Relaxed structures: Fm-3m RbH(100) on Fm-3m MgO(100)

5 cells of RbH(100) on 10 of MgO(100), with [031] along [01-2]; the film is strained by −0.7% and −0.7% in the plane and +0.3% along its normal. The learned potential PET-MAD placed the film on the substrate, for up to three pairs of terminations. DFT then relaxed up to 6 Å on each side of the interface, with the rest of the substrate held and the rest of the film rigid, and the same atoms of each slab alone.

The interface (35 H, 90 Mg, 90 O and 35 Rb atoms), relaxed in r2SCAN+rVV10:
250
Lattice="2.9591 8.8772 0 -8.8772 2.9591 0 0 0 51.2" pbc="T T F"
O -4.441 1.479 6.748
O -1.482 1.479 6.748
O -7.4 4.438 6.748
O -4.441 4.438 6.748
O -1.482 4.438 6.748
O 1.477 4.438 6.748
O -4.441 7.397 6.748
O -1.482 7.397 6.748
O 1.477 7.397 6.748
O -4.441 10.357 6.748
Mg -5.921 2.959 6.764
Mg -2.962 2.959 6.764
Mg -0.003 2.959 6.764
Mg -5.921 5.918 6.764
Mg -2.962 5.918 6.764
Mg -0.003 5.918 6.764
Mg -5.921 8.877 6.764
Mg -2.962 8.877 6.764
Mg -0.003 8.877 6.764
Mg 2.956 8.877 6.764
Mg -4.441 1.479 8.852
Mg -1.482 1.479 8.852
O -5.921 2.959 8.871
O -2.962 2.959 8.871
O -0.003 2.958 8.871
Mg -7.4 4.439 8.852
Mg -4.441 4.439 8.852
Mg -1.482 4.439 8.852
Mg 1.477 4.439 8.852
O -5.921 5.918 8.871
O -2.962 5.918 8.871
O -0.003 5.918 8.871
Mg -4.441 7.397 8.852
Mg -1.482 7.397 8.852
Mg 1.477 7.397 8.852
O -5.921 8.877 8.871
O -2.962 8.877 8.871
O -0.003 8.877 8.871
O 2.956 8.877 8.871
Mg -4.441 10.357 8.852
Mg -5.92 2.959 10.947
Mg -2.961 2.959 10.947
Mg -0.002 2.959 10.947
Mg -5.92 5.918 10.947
Mg -2.961 5.918 10.947
Mg -0.002 5.918 10.947
Mg -5.92 8.877 10.947
Mg -2.961 8.877 10.947
Mg -0.002 8.877 10.947
Mg 2.957 8.877 10.947
O -1.481 1.479 10.964
O -7.399 4.438 10.964
O -4.44 4.438 10.964
O -1.481 4.438 10.964
O 1.478 4.438 10.964
O -4.44 7.397 10.964
O -1.481 7.397 10.964
O 1.478 7.397 10.964
O -4.44 10.356 10.964
O -1.481 10.356 10.964
O 0 0 13.047
Mg -4.439 1.48 13.047
Mg -1.48 1.48 13.047
O -5.918 2.959 13.047
O -2.959 2.959 13.047
O 0 2.959 13.047
Mg -7.398 4.439 13.047
Mg -4.439 4.439 13.047
Mg -1.48 4.439 13.047
Mg 1.48 4.439 13.047
O -5.918 5.918 13.047
O -2.959 5.918 13.047
O 0 5.918 13.047
Mg -4.439 7.398 13.047
Mg -1.479 7.398 13.047
Mg 1.48 7.398 13.047
O -5.918 8.877 13.047
O -2.959 8.877 13.047
O 0 8.877 13.047
Mg -4.439 10.357 13.047
Mg 0 0 15.139
O -4.439 1.48 15.139
O -1.48 1.48 15.139
Mg -5.918 2.959 15.139
Mg -2.959 2.959 15.139
Mg 0 2.959 15.139
O -7.398 4.439 15.139
O -4.439 4.439 15.139
O -1.48 4.439 15.139
O 1.48 4.439 15.139
Mg -5.918 5.918 15.139
Mg -2.959 5.918 15.139
Mg 0 5.918 15.139
O -4.439 7.398 15.139
O -1.479 7.398 15.139
O 1.48 7.398 15.139
Mg -5.918 8.877 15.139
Mg -2.959 8.877 15.139
Mg 0 8.877 15.139
O -4.439 10.357 15.139
O 0 0 17.231
Mg -4.439 1.479 17.231
Mg -1.48 1.48 17.231
O -5.918 2.959 17.231
O -2.959 2.959 17.231
O 0 2.959 17.231
Mg -7.398 4.439 17.231
Mg -4.439 4.439 17.231
Mg -1.48 4.439 17.231
Mg 1.48 4.439 17.231
O -5.918 5.918 17.231
O -2.959 5.918 17.231
O 0 5.918 17.231
Mg -4.439 7.398 17.231
Mg -1.479 7.398 17.231
Mg 1.48 7.398 17.231
O -5.918 8.877 17.231
O -2.959 8.877 17.231
O 0 8.877 17.231
Mg -4.439 10.357 17.231
O -1.482 1.477 19.335
Mg -5.917 2.952 19.317
Mg -2.953 2.955 19.328
Mg -0.006 2.964 19.327
O -7.403 4.438 19.319
O -4.433 4.439 19.32
O -1.477 4.442 19.335
O 1.478 4.445 19.332
Mg -5.918 5.926 19.317
Mg -2.945 5.924 19.332
Mg 0 5.927 19.343
O -4.435 7.402 19.33
O -1.476 7.398 19.343
O 1.476 7.398 19.343
Mg -5.926 8.883 19.334
Mg -2.951 8.871 19.334
Mg 0 8.869 19.343
Mg 2.946 8.871 19.331
O -4.441 10.352 19.33
O -1.477 10.35 19.332
Mg -1.499 1.463 21.448
O -5.922 2.954 21.382
O -2.957 2.956 21.417
O -0.001 2.962 21.416
Mg -7.406 4.443 21.385
Mg -4.429 4.434 21.386
Mg -1.46 4.455 21.449
Mg 1.471 4.465 21.438
O -5.913 5.923 21.382
O -2.95 5.918 21.433
Mg -4.427 7.4 21.418
O -5.917 8.883 21.442
O -2.959 8.871 21.443
O 2.95 8.877 21.431
Mg -1.47 10.33 21.439
Mg -4.449 10.354 21.417
O 0.004 5.92 21.47
Mg -1.445 7.394 21.504
Mg 1.446 7.401 21.502
O -0.004 8.876 21.471
Mg -5.932 2.979 23.399
Mg -5.905 5.898 23.398
Mg -8.861 2.99 23.494
Mg -2.983 2.962 23.461
Mg 0.027 2.955 23.458
O -7.377 4.445 23.486
O -4.459 4.431 23.489
Mg -2.974 5.886 23.5
Mg -5.897 8.872 23.513
Mg -2.98 8.883 23.517
O -4.48 1.519 23.565
O -1.461 1.513 23.587
O -1.495 4.405 23.59
O -7.355 7.358 23.562
O -4.445 7.375 23.554
O -4.433 10.379 23.552
O -1.516 7.389 23.663
O 1.519 7.407 23.659
Mg 0.024 5.879 23.814
Mg -0.019 8.917 23.813
H 0.193 5.546 26.02
H -0.165 9.26 26.02
Rb -5.608 2.381 26.537
Rb -1.456 2.971 26.49
Rb -6.183 6.518 26.535
Rb -2.11 7.141 26.587
Rb 2.147 7.673 26.582
H -4.417 8.886 26.717
H -8.009 4.166 26.775
H -3.783 4.729 26.769
H -5.547 2.338 29.522
H -1.451 2.967 29.518
Rb 0.3 5.323 29.522
H -6.23 6.552 29.521
Rb -0.237 9.487 29.519
Rb -7.949 4.123 29.575
Rb -3.83 4.767 29.574
H -1.988 7.136 29.567
H 2.047 7.671 29.564
Rb -4.409 8.884 29.569
Rb -5.582 2.372 32.522
Rb -1.439 2.964 32.522
H -7.949 4.148 32.522
H -3.806 4.739 32.522
H 0.337 5.331 32.522
Rb -6.173 6.515 32.522
Rb -2.031 7.107 32.522
Rb 2.112 7.699 32.522
H -4.398 8.882 32.522
H -0.255 9.474 32.522
H -5.582 2.372 35.512
H -1.439 2.964 35.512
Rb -7.949 4.148 35.512
Rb -3.806 4.739 35.512
Rb 0.337 5.331 35.512
H -6.173 6.515 35.512
H -2.031 7.107 35.512
H 2.112 7.699 35.512
Rb -4.398 8.882 35.512
Rb -0.255 9.474 35.512
Rb -5.582 2.372 38.501
Rb -1.439 2.964 38.501
H -7.949 4.148 38.501
H -3.806 4.739 38.501
H 0.337 5.331 38.501
Rb -6.173 6.515 38.501
Rb -2.031 7.107 38.501
Rb 2.112 7.699 38.501
H -4.398 8.882 38.501
H -0.255 9.474 38.501
H -5.584 2.373 41.503
H -1.441 2.965 41.503
Rb -7.939 4.156 41.488
Rb -3.796 4.748 41.488
Rb 0.346 5.34 41.488
H -6.175 6.516 41.503
H -2.033 7.108 41.503
H 2.11 7.699 41.503
Rb -4.388 8.89 41.488
Rb -0.245 9.482 41.488
H -7.955 4.143 44.399
H -3.812 4.735 44.399
H 0.331 5.327 44.399
H -4.404 8.878 44.399
H -0.261 9.47 44.399
Rb -5.583 2.372 44.476
Rb -1.44 2.963 44.476
Rb -6.174 6.514 44.476
Rb -2.032 7.106 44.476
Rb 2.111 7.698 44.476

The strained slab of Fm-3m RbH(100) alone (35 H and 35 Rb atoms), relaxed in r2SCAN+rVV10:
70
Lattice="2.9591 8.8772 0 -8.8772 2.9591 0 0 0 32" pbc="T T F"
Rb -5.568 2.373 7.037
Rb -1.425 2.965 7.046
Rb -6.161 6.515 7.045
Rb -2.021 7.105 7.044
H -7.936 4.142 7.12
H -3.796 4.729 7.124
H 0.34 5.328 7.124
Rb 2.123 7.701 7.051
H -4.389 8.878 7.12
H -0.254 9.472 7.12
H -5.581 2.359 10.024
H -1.429 2.953 10.015
Rb -7.942 4.136 10.035
Rb -3.796 4.727 10.041
Rb 0.338 5.33 10.038
H -6.17 6.501 10.015
H -2.036 7.101 10.023
H 2.107 7.69 10.004
Rb -4.397 8.886 10.036
Rb -0.257 9.473 10.034
Rb -5.57 2.372 13.01
Rb -1.428 2.964 13.01
H -7.937 4.148 13.01
H -3.795 4.739 13.01
H 0.348 5.331 13.01
Rb -6.162 6.515 13.01
Rb -2.019 7.107 13.01
Rb 2.123 7.699 13.01
H -4.386 8.882 13.01
H -0.244 9.474 13.01
H -5.57 2.372 16
H -1.428 2.964 16
Rb -7.937 4.148 16
Rb -3.795 4.739 16
Rb 0.348 5.331 16
H -6.162 6.515 16
H -2.019 7.107 16
H 2.123 7.699 16
Rb -4.386 8.882 16
Rb -0.244 9.474 16
Rb -5.57 2.372 18.989
Rb -1.428 2.964 18.989
H -7.937 4.148 18.989
H -3.795 4.739 18.989
H 0.348 5.331 18.989
Rb -6.162 6.515 18.989
Rb -2.019 7.107 18.989
Rb 2.123 7.699 18.989
H -4.386 8.882 18.989
H -0.244 9.474 18.989
H -5.572 2.373 21.991
H -1.43 2.965 21.991
Rb -7.928 4.156 21.976
Rb -3.785 4.748 21.976
Rb 0.358 5.34 21.976
H -6.164 6.516 21.991
H -2.021 7.108 21.991
H 2.121 7.699 21.991
Rb -4.377 8.89 21.976
Rb -0.234 9.482 21.976
H -7.944 4.143 24.887
H -3.801 4.735 24.887
H 0.342 5.327 24.887
H -4.393 8.878 24.887
H -0.25 9.47 24.887
Rb -5.571 2.372 24.963
Rb -1.429 2.963 24.963
Rb -6.163 6.514 24.963
Rb -2.021 7.106 24.963
Rb 2.122 7.698 24.963
